Computed properties of Li2SnGeSe4 (I-42m)

This crystal was built from Li2PbGeSe4 (I-42m; itself a constructed crystal) by replacing Pb by Sn.

Method
Structure relaxed by PBEsol in the program GPAW. Also run on that structure: G0W0@HSE06 (VASP). Relaxed separately: the machine-learned potential PET-OMat-S.

Computing times, on virtual CPUs of a shared Intel Xeon server
Method | k-points | One run
PBEsol (GPAW) | 5×5×5 | 69 s on 2 CPUs
r2SCAN (GPAW) | 5×5×5 | 2.4 min on 2 CPUs
mBEEF (VASP) | 5×5×5 | not given
DD-PBE0 (VASP) | 3×3×3 | not given
HSE06 (VASP) | 3×3×3 | not given
G0W0@HSE06 (VASP) | 2×2×2 | not given
evGW@r2SCAN (VASP) | 2×2×2 | not given
PET-OMat-S | n/a | under 1 s on 1 CPU
One run is the wall time to compute the 8-atom cell from scratch, at fixed geometry with those k-points, plus any analysis of its bands, orbitals and charges, which differs between methods. One run of DD-PBE0 (VASP) leaves out the run for its permittivity. Semilocal runs correct the energies, forces and stresses of HSE06 (VASP) for a coarse k-mesh, and a single run's time leaves them out.

A machine-learned potential finds that this structure, once disturbed, distorts and gains at least 16 meV per atom. The G0W0@HSE06 k-mesh misses a band edge, which was reached by a step of 0.32 eV along the PBEsol bands.

Properties
Property | Method and value
Band gap (eV) | PBEsol gives 1.25, G0W0@HSE06 gives 2.17
Formation energy (eV/atom) | PBEsol gives −0.669, PET-OMat-S gives −0.680
Volume per atom (Å³) | PBEsol gives 22.65, PET-OMat-S gives 24.02
Harmonic-mean hole mass (m_e) | PBEsol gives 0.47
Highest TO phonon at Γ (cm⁻¹) | PBEsol gives 381, PET-OMat-S gives 354

In PBEsol the gap is indirect; the valence edge is mainly Se p; the conduction edge is mainly Sn p and Se p. evGW@r2SCAN tends to overestimate gaps. The self-consistent evGW@r2SCAN in the program VASP gives a band gap of 2.14 eV.

Stability
At 0 K, PBEsol finds it unstable, with imaginary vibration at the zone centre (down to 57i cm⁻¹).

Structure
data_Li2SnGeSe4
_symmetry_space_group_name_H-M 'I-42m'
_symmetry_Int_Tables_number 121
_cell_length_a 6.86
_cell_length_b 6.86
_cell_length_c 7.7
_cell_angle_alpha 90
_cell_angle_beta 90
_cell_angle_gamma 90
loop_
_atom_site_label
_atom_site_fract_x
_atom_site_fract_y
_atom_site_fract_z
Li1 0 0.5 0.25
Ge1 0 0 0.5
Se1 0.2019 0.2019 0.3271
Sn1 0 0 0